Relaxed structures from a DFT study of an O vacancy holding one H in amorphous In-Zn oxide (In:Zn = 5:1)

They can include metastable forms and reference structures, such as a clean host or a free molecule. Learned potentials proposed many of the starting structures, and made any amorphous part.

A periodic cell (HIn60O101Zn12, charge -1), relaxed in HSE06:
174
Lattice="13.2354 0 0 0 13.2354 0 0 0 13.2354" pbc="T T T"
O 10.917 2.967 0.111
O 3.443 4.371 0.105
Zn 13.213 6.315 0.298
In 6.712 6.244 0.43
O 3.125 10.591 0.46
O 0.707 11.678 0.479
O 8.351 1.67 0.719
O 4.718 7.172 0.661
In 7.49 13.031 0.713
In 12.881 3.026 0.784
O 9.049 8.554 0.919
O 11.231 10.445 0.951
O 5.45 12.687 0.971
O 6.691 4.124 1.081
O 11.193 6.178 1.146
O 0.171 1.03 1.247
In 4.457 9.195 1.186
In 11.123 8.401 1.308
Zn 4.895 3.54 1.437
O 1.535 6.374 1.361
O 3.53 2.07 1.476
In 12.151 12.301 1.472
Zn 2.433 4.739 1.762
O 6.459 9.588 1.776
O 1.392 9.272 1.902
In 1.993 11.231 2.2
In 7.83 2.835 2.383
O 1.001 3.585 2.359
O 10.662 0.02 2.507
O 6.758 6.715 2.526
In 4.562 0.578 2.589
O 7.747 12.201 2.626
In 8.061 8.364 2.691
In 1.669 1.593 2.753
O 11.525 3.534 2.758
O 4.155 4.797 2.799
O 2.66 13.007 2.829
In 10.44 5.387 2.91
In 1.12 7.524 2.975
O 6.049 1.986 3.138
O 4.033 10.25 3.1
O 12.24 8.065 3.153
O 8.661 4.441 3.333
In 4.716 6.762 3.273
O 13.232 11.68 3.282
In 6.191 10.993 3.383
In 10.858 1.752 3.607
O 9.434 7.107 3.62
O 8.784 1.658 3.902
In 9.436 12.289 3.904
O 13.066 1.666 4.013
In 12.482 9.92 4.221
O 10.358 10.449 4.165
O 3.035 2.087 4.336
Zn 3.873 3.726 4.337
In 13.04 3.838 4.279
O 7.526 9.524 4.319
O 5.359 12.747 4.349
O 0.738 5.834 4.397
In 7.879 5.923 4.559
O 1.212 8.726 4.697
In 3.248 9.157 4.748
In 6.987 0.927 4.761
O 11.304 5.241 4.859
In 12.903 13.021 4.959
O 5.963 6.532 5.138
O 10.865 0.214 5.22
In 12.325 6.974 5.241
H 5.408 10.242 5.276
O 8.04 12.5 5.508
O 3.549 5.059 5.631
In 9.404 9.365 5.669
In 6.367 8.521 5.885
O 11.526 8.712 5.894
O 13.045 11.095 5.928
Zn 4.812 11.704 5.968
O 1.263 0.32 6.142
Zn 2.253 1.952 6.085
O 8.405 7.591 6.053
O 0.855 3.503 6.213
O 6.443 2.18 6.345
O 11.268 2.893 6.276
Zn 10.164 4.461 6.337
In 1.657 5.468 6.336
O 3.14 10.694 6.345
O 8.202 4.842 6.377
O 4.233 8.165 6.385
In 4.73 6.105 6.949
In 10.299 1.167 7
O 0.002 6.471 7.067
O 7.332 9.829 7.109
In 1.541 11.807 7.08
O 9.99 10.47 7.425
In 12.054 10.01 7.48
In 7.862 11.775 7.49
O 5.619 12.447 7.597
In 5.242 1.237 7.72
O 3.41 2.105 7.665
In 12.823 2.82 7.814
In 7.232 3.562 7.783
Zn 3.631 9.298 7.835
O 10.307 5.684 7.948
In 8.396 6.605 7.852
O 12.122 0.86 8.019
O 2.78 5.808 8.107
O 6.256 7.137 8.079
O 9.013 0.085 8.172
O 9.216 2.824 8.242
O 5.259 4.512 8.38
O 0.076 11.276 8.541
O 2.755 12.455 8.749
In 12.057 6.389 8.753
Zn 6.829 9.158 8.903
In 3.264 3.844 9.014
O 11.562 8.563 8.994
O 2.202 8.999 9.073
O 6.586 1.917 9.2
O 1.247 2.777 9.202
O 5.018 9.776 9.16
O 7.87 5.097 9.297
O 12.152 4.174 9.356
O 8.476 8.04 9.446
Zn 4.576 11.707 9.354
In 9.718 9.799 9.455
O 7.863 10.861 9.544
In 9.918 4.268 9.649
In 2.222 0.954 9.789
In 8.666 1.391 9.766
In 2.141 7.033 9.805
In 11.89 13.028 9.795
In 6.004 5.917 9.884
In 1.467 10.887 10.018
O 0.123 6.791 10.298
O 10.808 11.365 10.348
O 3.742 2.265 10.383
O 4.327 7.051 10.42
O 10.692 1.331 10.478
O 0.598 13.08 10.62
O 2.384 5.034 10.704
Zn 5.588 1.342 10.823
O 5.517 12.628 10.831
In 0.522 4.006 10.879
O 10.534 5.94 10.883
In 12.235 8.433 11.044
In 4.192 9.084 11.016
O 3.268 10.952 10.954
Zn 7.408 12.018 10.967
O 8.877 3.156 11.205
In 8.946 7.215 11.404
O 0.227 10.034 11.378
O 10.195 8.979 11.517
O 8.108 0.479 11.562
O 5.872 5.208 11.83
O 2.53 8.016 11.987
O 7.114 7.777 12.134
O 2.934 0.349 12.166
O 1.094 2.459 12.28
In 7.185 3.549 12.339
In 3.685 6.135 12.323
In 10.435 11.068 12.386
In 9.963 1.369 12.466
O 5.569 2.249 12.485
O 5.412 10.003 12.468
In 4.284 11.98 12.537
In 3.366 2.409 12.554
O 12.788 4.712 12.606
In 0.899 0.244 12.661
O 8.287 11.364 12.75
In 10.569 4.903 12.766
O 8.579 5.54 12.817
O 11.245 12.962 12.842
O 12.684 8.098 13.091
In 1.258 9.475 13.077
In 7.388 9.557 13.118

A periodic cell (HIn60O101Zn12, charge +1), relaxed in r2SCAN:
174
Lattice="13.2354 0 0 0 13.2354 0 0 0 13.2354" pbc="T T T"
O 10.917 2.968 0.135
O 3.468 4.256 0.111
Zn 0.015 6.303 0.249
In 6.669 6.138 0.433
In 7.375 13.105 0.51
O 8.303 1.747 0.591
O 0.793 11.563 0.569
O 4.718 6.965 0.705
In 12.894 3.033 0.775
O 9.005 8.514 0.854
O 11.231 10.475 0.922
O 5.381 12.551 1.039
O 6.648 4.048 1.109
O 11.215 6.215 1.109
O 0.169 1.007 1.217
In 11.108 8.422 1.247
O 1.589 6.355 1.274
O 3.498 1.873 1.439
O 2.237 9.31 1.388
In 4.34 8.896 1.494
In 12.082 12.374 1.461
Zn 4.922 3.278 1.551
Zn 2.474 4.726 1.728
O 6.421 9.424 1.791
O 1.065 3.565 2.344
O 10.66 0.255 2.431
In 7.89 2.814 2.367
O 7.828 12.218 2.397
In 1.81 11.112 2.456
O 6.818 6.596 2.613
In 4.51 0.481 2.734
In 1.665 1.528 2.719
O 11.613 3.58 2.717
In 8.042 8.341 2.66
In 1.395 7.685 2.805
O 4.098 4.501 2.863
In 10.486 5.403 2.861
O 2.603 12.888 2.942
O 12.429 8.205 3.017
O 6.072 1.903 3.052
O 4.233 10.396 3.162
In 6.284 11.07 3.188
O 8.735 4.446 3.338
O 3.537 7.776 3.336
O 13.13 11.847 3.265
In 4.892 6.264 3.47
O 9.508 7.223 3.7
In 10.913 1.874 3.764
In 9.44 12.436 3.769
O 8.798 1.656 3.901
O 10.324 10.518 3.921
O 13.16 1.691 4.043
O 1.389 9.509 4.011
In 12.426 10.067 4.135
In 13.142 3.925 4.199
O 3.167 1.924 4.257
O 0.861 6.094 4.277
O 7.438 9.548 4.32
O 5.492 12.649 4.41
Zn 3.685 3.643 4.581
In 7.975 5.945 4.577
In 6.994 0.973 4.788
O 11.37 5.296 4.809
In 3.331 9.385 4.781
In 12.344 7.068 5.037
In 12.929 13.111 5.07
O 10.874 0.149 5.202
O 6.048 6.532 5.229
O 3.617 5.308 5.431
In 9.484 9.349 5.39
O 8.122 12.551 5.463
O 11.562 8.821 5.737
O 13.103 11.128 5.918
Zn 2.781 1.347 6.034
O 11.181 2.817 5.979
In 6.4 8.529 5.963
O 0.767 3.769 6.132
In 1.692 5.642 6.248
O 8.394 7.79 6.167
Zn 4.976 11.863 6.21
O 6.541 2.285 6.337
Zn 10.225 4.447 6.289
H 3.967 0.165 6.41
O 1.163 0.457 6.445
O 8.281 4.944 6.388
O 4.21 8.239 6.352
O 3.256 10.767 6.442
In 10.213 1.179 6.932
O 0.108 6.828 6.906
O 6.326 10.338 6.888
In 4.727 6.168 7.01
In 1.577 11.818 7.15
O 9.796 10.397 7.283
O 3.586 2.557 7.366
In 11.98 10.063 7.424
In 7.885 11.761 7.409
In 12.976 2.716 7.641
In 5.246 1.404 7.709
In 7.282 3.651 7.799
O 12.043 0.89 7.943
O 10.376 5.693 7.871
In 8.48 6.663 7.885
Zn 3.69 9.353 7.891
O 5.835 12.673 7.869
O 2.792 5.87 8.049
O 6.264 7.323 8.069
O 9.044 0.057 8.196
O 9.273 2.868 8.195
O 5.326 4.636 8.398
In 12.164 6.407 8.542
O 13.234 11.32 8.532
O 11.501 8.565 8.884
Zn 6.66 9.165 8.94
In 3.281 3.852 8.983
O 2.768 12.301 8.97
O 1.295 2.668 9.144
O 6.63 2.037 9.247
O 12.229 4.162 9.197
O 2.268 9.058 9.171
Zn 4.742 11.804 9.245
O 7.939 5.168 9.304
In 9.68 9.755 9.404
O 4.905 9.862 9.404
O 7.774 10.77 9.384
O 8.412 8.056 9.484
In 10.022 4.288 9.622
In 8.683 1.431 9.74
In 11.829 13.011 9.714
In 2.147 7.012 9.805
In 2.18 0.892 9.94
In 6.08 5.973 9.957
In 1.382 10.888 10.061
O 0.108 6.745 10.189
O 3.815 2.165 10.282
O 10.604 11.425 10.268
O 4.35 7.034 10.444
O 10.71 1.357 10.463
O 2.393 4.963 10.644
O 0.517 13 10.636
Zn 5.627 1.267 10.768
In 0.503 3.94 10.798
Zn 7.469 11.964 10.836
O 10.549 5.991 10.895
O 5.501 12.51 10.917
In 12.145 8.286 10.986
In 4.01 9.042 11.137
O 8.922 3.179 11.2
O 13.173 10.051 11.267
O 8.077 0.431 11.528
In 8.903 7.23 11.473
O 10.18 8.964 11.5
O 2.73 10.695 11.692
O 5.883 5.079 11.826
O 2.39 7.824 11.921
O 2.891 0.277 12.102
O 6.98 7.76 12.072
O 1.114 2.38 12.19
In 3.664 6.024 12.317
In 10.417 11.03 12.328
In 7.185 3.403 12.369
In 10.004 1.37 12.453
O 5.586 2.033 12.518
In 3.393 2.335 12.535
O 12.809 4.691 12.56
O 8.179 11.28 12.63
In 4.261 11.971 12.561
In 0.841 0.159 12.666
In 10.562 4.892 12.74
O 5.037 9.919 12.792
O 11.3 12.934 12.767
O 8.575 5.573 12.869
In 1.17 9.528 12.858
O 12.72 8.102 13.07
In 7.207 9.532 13.101

A periodic cell (HIn60O101Zn12, charge +1), relaxed in HSE06:
174
Lattice="13.2354 0 0 0 13.2354 0 0 0 13.2354" pbc="T T T"
O 10.938 2.993 0.064
O 3.455 4.297 0.102
Zn 0.044 6.337 0.265
In 6.758 6.186 0.395
O 8.316 1.727 0.627
O 0.797 11.567 0.562
In 7.444 13.079 0.556
In 12.899 3.015 0.748
O 4.778 6.98 0.791
O 9.067 8.584 0.916
O 11.254 10.472 0.898
O 5.42 12.608 0.939
O 6.673 4.083 1.072
O 11.236 6.223 1.131
O 0.164 0.99 1.215
O 1.586 6.384 1.333
In 11.156 8.428 1.26
O 3.495 1.928 1.441
O 2.281 9.36 1.404
In 12.093 12.351 1.421
Zn 4.919 3.342 1.474
In 4.369 8.966 1.49
Zn 2.442 4.725 1.731
O 6.457 9.429 1.832
O 1.027 3.559 2.339
O 10.635 0.129 2.434
In 7.859 2.836 2.352
O 7.825 12.184 2.432
O 6.94 6.616 2.537
In 1.776 11.129 2.464
In 4.545 0.476 2.59
In 1.662 1.528 2.726
O 11.577 3.54 2.706
In 8.123 8.358 2.701
O 4.137 4.58 2.808
O 2.638 12.899 2.834
In 10.484 5.379 2.857
In 1.409 7.681 2.869
O 6.052 1.929 3.032
O 12.456 8.206 3.04
In 4.993 6.356 3.228
O 4.309 10.381 3.215
O 8.726 4.44 3.316
O 3.547 7.776 3.342
In 6.335 11.033 3.286
O 13.104 11.815 3.259
In 10.881 1.799 3.622
O 9.546 7.161 3.691
In 9.435 12.363 3.809
O 8.789 1.672 3.864
O 13.089 1.668 4.009
O 1.421 9.521 4.021
O 10.312 10.467 4.012
In 13.114 3.865 4.212
In 12.42 10.034 4.165
O 2.992 2.023 4.312
O 0.847 6.062 4.336
O 5.464 12.706 4.299
Zn 3.773 3.671 4.45
O 7.459 9.508 4.362
In 7.995 5.915 4.581
In 6.998 0.974 4.741
O 11.386 5.222 4.8
In 3.363 9.366 4.776
O 6.023 6.492 5.109
In 12.329 7.002 5.087
In 12.87 13.092 5.051
O 10.832 0.228 5.197
O 8.045 12.495 5.404
O 3.566 5.195 5.524
In 9.487 9.326 5.515
O 11.598 8.767 5.772
O 13.055 11.132 5.907
In 6.435 8.421 5.955
Zn 4.565 12.245 5.982
Zn 2.266 1.933 6.096
O 0.852 3.583 6.147
O 8.447 7.658 6.112
O 11.275 2.862 6.239
O 1.142 0.411 6.341
H 3.82 0.433 6.329
O 6.47 2.273 6.276
Zn 10.223 4.452 6.334
In 1.667 5.536 6.296
O 4.269 8.264 6.339
O 8.264 4.877 6.38
O 3.259 10.791 6.404
In 10.255 1.174 6.995
In 4.712 6.119 6.958
O 0.024 6.612 6.957
O 6.79 10.003 7.114
In 1.579 11.843 7.116
O 9.89 10.403 7.316
In 12.021 10.041 7.444
In 7.83 11.768 7.393
In 5.164 1.338 7.578
O 3.443 2.441 7.554
O 5.755 12.558 7.644
In 12.848 2.76 7.765
In 7.236 3.59 7.774
O 10.338 5.68 7.919
In 8.441 6.613 7.882
Zn 3.75 9.348 7.888
O 12.059 0.833 8.022
O 6.252 7.177 8.021
O 8.971 0.075 8.139
O 2.788 5.88 8.072
O 9.209 2.837 8.229
O 5.284 4.568 8.382
O 0.125 11.217 8.498
In 12.104 6.392 8.647
O 11.512 8.569 8.913
Zn 6.755 9.192 8.922
O 2.783 12.337 8.942
In 3.269 3.877 9.033
O 6.54 1.93 9.15
O 1.21 2.68 9.198
O 2.36 9.04 9.204
Zn 4.78 11.794 9.161
O 12.176 4.172 9.296
O 7.892 5.121 9.289
In 9.694 9.78 9.404
O 4.968 9.856 9.393
O 8.418 8.053 9.45
O 7.853 10.839 9.461
In 9.944 4.261 9.645
In 8.611 1.394 9.73
In 2.16 7.013 9.834
In 11.831 13.041 9.818
In 2.174 0.915 9.886
In 6.035 5.924 9.893
In 1.462 10.89 10.046
O 0.118 6.809 10.215
O 10.71 11.386 10.296
O 3.73 2.219 10.359
O 10.639 1.358 10.451
O 4.373 7.031 10.468
Zn 5.551 1.311 10.74
O 2.374 4.982 10.66
O 0.542 13.02 10.652
In 0.504 3.952 10.843
O 5.482 12.541 10.841
O 10.533 5.962 10.864
Zn 7.442 11.987 10.884
In 12.181 8.373 10.991
In 4.056 9.054 11.113
O 8.839 3.148 11.181
O 0.048 10.06 11.27
In 8.922 7.24 11.42
O 8.062 0.448 11.549
O 10.191 8.966 11.49
O 2.788 10.704 11.678
O 5.908 5.142 11.821
O 2.464 7.839 11.96
O 2.915 0.292 12.121
O 7.054 7.804 12.127
O 1.094 2.401 12.251
In 7.151 3.431 12.345
In 3.732 6.065 12.35
In 10.388 11.037 12.341
In 9.963 1.403 12.435
O 5.549 2.114 12.477
In 3.356 2.366 12.536
In 4.299 11.988 12.502
O 12.833 4.722 12.586
In 0.905 0.157 12.682
In 10.612 4.943 12.742
O 8.192 11.294 12.671
O 8.634 5.609 12.835
O 5.073 9.927 12.793
O 11.225 12.949 12.772
In 1.235 9.528 12.865
O 12.748 8.133 13.071
In 7.25 9.547 13.165

A periodic cell (HIn60O101Zn12, charge +1), relaxed in r2SCAN:
174
Lattice="13.2354 0 0 0 13.2354 0 0 0 13.2354" pbc="T T T"
O 10.957 3.006 0.099
O 3.487 4.248 0.211
Zn 0.113 6.361 0.305
In 6.747 6.152 0.389
O 0.784 11.587 0.535
In 7.395 13.203 0.471
O 8.332 1.849 0.629
In 12.906 3.039 0.827
O 4.756 6.94 0.836
O 9.074 8.53 0.786
O 11.246 10.484 0.907
O 5.437 12.576 1.042
O 6.657 4.091 1.164
O 11.232 6.256 1.196
O 0.162 1.001 1.27
In 11.169 8.441 1.28
In 4.306 8.974 1.303
O 1.668 6.36 1.351
O 2.184 9.278 1.367
O 3.503 1.917 1.529
Zn 4.909 3.337 1.5
In 12.093 12.377 1.46
O 6.427 9.404 1.718
Zn 2.468 4.699 1.849
O 10.604 0.196 2.414
In 7.861 2.877 2.446
O 1.044 3.567 2.429
In 1.817 11.16 2.384
O 7.853 12.336 2.377
O 6.981 6.658 2.553
In 8.146 8.43 2.591
O 4.158 10.613 2.714
In 4.482 0.498 2.787
In 1.656 1.539 2.801
O 11.584 3.588 2.752
O 4.161 4.569 2.902
In 10.489 5.444 2.937
In 1.481 7.729 2.878
In 6.26 11.157 2.948
O 2.579 12.922 2.979
In 4.99 6.401 3.122
O 12.542 8.202 3.064
O 6.016 1.969 3.189
O 13.129 11.865 3.267
O 8.723 4.521 3.408
O 3.58 7.851 3.391
In 10.894 1.828 3.669
O 9.546 7.315 3.761
In 9.45 12.341 3.792
O 8.789 1.742 3.962
O 1.538 9.632 4.011
O 10.428 10.488 3.964
O 13.112 1.707 4.086
O 7.622 9.741 4.157
In 12.529 10.057 4.163
In 13.122 3.903 4.288
O 3.15 1.909 4.393
O 0.978 6.052 4.374
O 5.477 12.584 4.428
Zn 4.101 3.502 4.486
In 3.603 9.691 4.54
In 7.896 6.03 4.592
In 6.999 0.952 4.816
O 11.418 5.305 4.848
O 5.87 6.582 5.116
In 12.48 7.031 5.121
In 12.924 13.103 5.093
O 10.865 0.208 5.188
In 9.555 9.199 5.338
In 6.289 8.73 5.51
O 8.138 12.562 5.468
H 3.538 7.674 5.623
O 3.68 4.764 5.816
O 11.639 8.766 5.778
O 13.095 11.119 5.94
Zn 2.275 1.989 6.113
O 8.194 7.802 6.075
Zn 5.177 11.563 6.143
O 11.247 2.928 6.16
O 0.904 3.576 6.199
O 1.29 0.355 6.311
O 6.401 2.306 6.326
Zn 10.178 4.511 6.313
In 1.812 5.566 6.348
O 8.193 4.951 6.387
O 3.33 10.692 6.489
O 3.333 7.603 6.568
In 10.243 1.217 6.938
O 6.535 10.2 6.948
In 4.803 5.987 7.027
O 0.104 6.591 6.997
In 1.621 11.771 7.113
O 9.813 10.334 7.251
In 11.98 10.064 7.444
In 8.004 11.708 7.389
In 5.245 1.365 7.749
O 5.689 12.614 7.691
O 3.314 1.996 7.8
In 12.831 2.833 7.763
In 7.259 3.614 7.826
In 8.342 6.678 7.835
Zn 3.5 9.208 7.84
O 12.092 0.881 7.925
O 10.283 5.753 7.882
O 6.149 7.178 8.14
O 9.046 0.074 8.165
O 9.229 2.86 8.205
O 2.748 5.66 8.252
O 5.301 4.452 8.488
O 0.022 11.322 8.527
In 12.087 6.403 8.613
Zn 6.635 9.164 8.761
O 11.505 8.568 8.899
O 2.777 12.26 8.948
In 3.253 3.805 9.125
O 1.197 2.755 9.239
Zn 4.737 11.738 9.188
O 6.615 1.929 9.267
O 12.121 4.194 9.298
O 7.902 5.166 9.313
O 2.235 8.992 9.285
O 4.848 9.789 9.255
O 8.359 8.079 9.421
In 9.659 9.755 9.401
O 7.766 10.805 9.382
In 2.221 0.933 9.71
In 9.929 4.32 9.652
In 11.873 13.007 9.702
In 8.689 1.399 9.753
In 2.113 6.921 9.886
In 6.024 5.919 9.998
In 1.375 10.935 10.082
O 0.07 6.727 10.247
O 10.617 11.434 10.239
O 10.715 1.331 10.445
O 3.756 2.193 10.454
O 4.316 6.982 10.546
O 0.581 13.074 10.597
Zn 5.585 1.28 10.83
O 2.359 4.944 10.847
Zn 7.462 11.974 10.845
In 0.458 3.969 10.899
O 10.555 6.018 10.893
O 5.482 12.505 10.856
In 12.139 8.314 10.993
In 3.952 9.041 11.029
O 8.895 3.136 11.177
O 13.142 10.097 11.274
In 8.899 7.226 11.404
O 10.153 8.981 11.455
O 8.085 0.437 11.581
O 2.732 10.699 11.689
O 5.909 5.047 11.883
O 2.39 7.833 11.998
O 6.996 7.731 12.072
O 2.905 0.273 12.221
O 1.061 2.425 12.324
In 10.431 11.045 12.307
In 10.039 1.405 12.448
In 7.221 3.379 12.43
In 3.605 6.029 12.424
O 5.613 2.005 12.598
In 3.342 2.324 12.609
O 8.201 11.288 12.618
In 4.278 11.981 12.552
In 0.842 0.212 12.656
O 12.823 4.763 12.652
O 5.064 9.912 12.676
In 10.628 4.973 12.792
O 8.619 5.55 12.834
In 1.151 9.549 12.845
O 11.318 12.953 12.759
In 7.242 9.532 13.034
O 12.721 8.107 13.067

A periodic cell (HIn60O101Zn12, charge +1), relaxed in HSE06:
174
Lattice="13.2354 0 0 0 13.2354 0 0 0 13.2354" pbc="T T T"
O 10.948 3.02 0.097
O 3.47 4.269 0.186
Zn 0.105 6.363 0.304
In 6.764 6.161 0.381
O 0.789 11.591 0.532
In 7.454 13.146 0.496
O 8.314 1.815 0.634
In 12.897 3.024 0.811
O 4.773 6.949 0.816
O 9.1 8.575 0.838
O 11.269 10.48 0.884
O 5.476 12.59 1.011
O 6.667 4.089 1.139
O 0.163 0.998 1.246
O 11.22 6.256 1.218
In 11.189 8.447 1.276
In 4.31 8.973 1.304
O 1.626 6.376 1.391
O 2.196 9.296 1.361
In 12.1 12.369 1.436
O 3.513 1.95 1.529
Zn 4.899 3.378 1.476
O 6.431 9.396 1.737
Zn 2.446 4.713 1.824
In 7.849 2.87 2.43
O 1.022 3.562 2.412
In 1.825 11.165 2.382
O 7.882 12.27 2.381
O 10.634 0.143 2.459
O 6.976 6.656 2.539
In 8.149 8.409 2.609
In 4.512 0.49 2.713
O 4.177 10.615 2.705
In 1.664 1.545 2.784
O 11.562 3.567 2.773
O 4.154 4.602 2.882
In 10.476 5.425 2.946
In 1.483 7.747 2.894
O 2.606 12.939 2.902
In 6.277 11.132 2.979
In 4.999 6.417 3.118
O 12.547 8.222 3.066
O 6.038 1.929 3.161
O 13.136 11.848 3.252
O 8.698 4.523 3.386
O 3.59 7.857 3.355
In 10.884 1.802 3.657
O 9.523 7.282 3.788
In 9.46 12.313 3.814
O 8.788 1.74 3.931
O 1.567 9.643 4.003
O 10.434 10.477 4.006
O 13.108 1.695 4.068
O 7.637 9.716 4.165
In 12.531 10.051 4.163
In 13.114 3.882 4.279
O 3.091 1.941 4.388
O 0.975 6.074 4.4
O 5.488 12.587 4.401
Zn 3.997 3.55 4.458
In 3.635 9.682 4.521
In 7.89 6.015 4.598
In 7.009 0.949 4.799
O 11.425 5.294 4.84
O 5.882 6.572 5.106
In 12.478 7.014 5.138
In 12.916 13.089 5.057
O 10.872 0.236 5.215
In 9.565 9.173 5.354
In 6.293 8.739 5.516
O 8.139 12.559 5.458
H 3.546 7.698 5.664
O 3.651 4.802 5.81
O 11.649 8.746 5.782
O 13.069 11.118 5.923
Zn 2.23 1.971 6.109
O 8.191 7.807 6.095
Zn 5.181 11.57 6.136
O 11.249 2.935 6.241
O 0.873 3.577 6.195
O 1.264 0.323 6.292
O 6.434 2.283 6.329
Zn 10.191 4.527 6.337
O 8.201 4.951 6.39
In 1.785 5.556 6.368
O 3.322 10.69 6.48
O 3.347 7.601 6.602
O 6.564 10.217 6.946
In 10.279 1.212 6.985
In 4.799 5.989 7.013
O 0.069 6.554 7.016
In 1.613 11.748 7.087
O 9.832 10.33 7.256
In 11.987 10.055 7.437
In 8.035 11.705 7.377
In 5.24 1.377 7.728
O 5.651 12.632 7.68
O 3.312 2.004 7.781
In 12.811 2.858 7.789
In 7.265 3.608 7.817
In 8.337 6.675 7.841
Zn 3.515 9.213 7.844
O 10.277 5.759 7.911
O 12.099 0.896 8.006
O 6.149 7.16 8.133
O 9.026 0.092 8.159
O 9.216 2.86 8.241
O 2.725 5.647 8.26
O 5.288 4.447 8.464
O 0.081 11.253 8.499
In 12.074 6.402 8.645
Zn 6.652 9.182 8.753
O 11.504 8.579 8.905
O 2.757 12.275 8.934
In 3.24 3.8 9.117
O 1.185 2.765 9.228
Zn 4.719 11.745 9.174
O 6.59 1.931 9.256
O 12.119 4.199 9.333
O 7.884 5.16 9.297
O 2.272 8.979 9.309
O 4.864 9.796 9.264
O 8.37 8.081 9.417
In 9.674 9.757 9.403
O 7.803 10.816 9.373
In 2.184 0.942 9.645
In 9.908 4.317 9.667
In 8.656 1.4 9.762
In 11.862 13.036 9.775
In 2.114 6.917 9.894
In 6.009 5.899 9.965
In 1.402 10.93 10.071
O 0.069 6.771 10.245
O 10.665 11.414 10.256
O 3.7 2.169 10.436
O 10.67 1.333 10.47
O 4.327 6.98 10.537
O 0.589 13.083 10.613
Zn 5.551 1.27 10.817
O 2.353 4.944 10.837
Zn 7.439 11.969 10.841
O 5.469 12.499 10.847
In 0.468 3.963 10.911
O 10.532 5.989 10.897
In 12.157 8.36 10.987
In 3.96 9.039 11.023
O 8.856 3.14 11.188
O 13.198 10.095 11.274
In 8.908 7.232 11.395
O 10.163 8.977 11.453
O 8.058 0.431 11.577
O 2.754 10.703 11.678
O 5.927 5.079 11.868
O 2.42 7.827 12.002
O 7.036 7.753 12.1
O 2.951 0.27 12.305
O 1.068 2.423 12.321
In 10.401 11.045 12.321
In 7.186 3.381 12.413
In 3.65 6.036 12.402
In 10.002 1.43 12.456
O 5.563 2.075 12.545
In 4.303 11.967 12.549
In 3.339 2.336 12.599
O 8.191 11.273 12.614
In 0.913 0.202 12.669
O 12.823 4.755 12.656
O 5.068 9.904 12.683
In 10.629 4.988 12.805
O 8.641 5.595 12.847
In 1.179 9.542 12.842
O 11.214 12.954 12.792
O 12.724 8.113 13.057
In 7.247 9.529 13.072
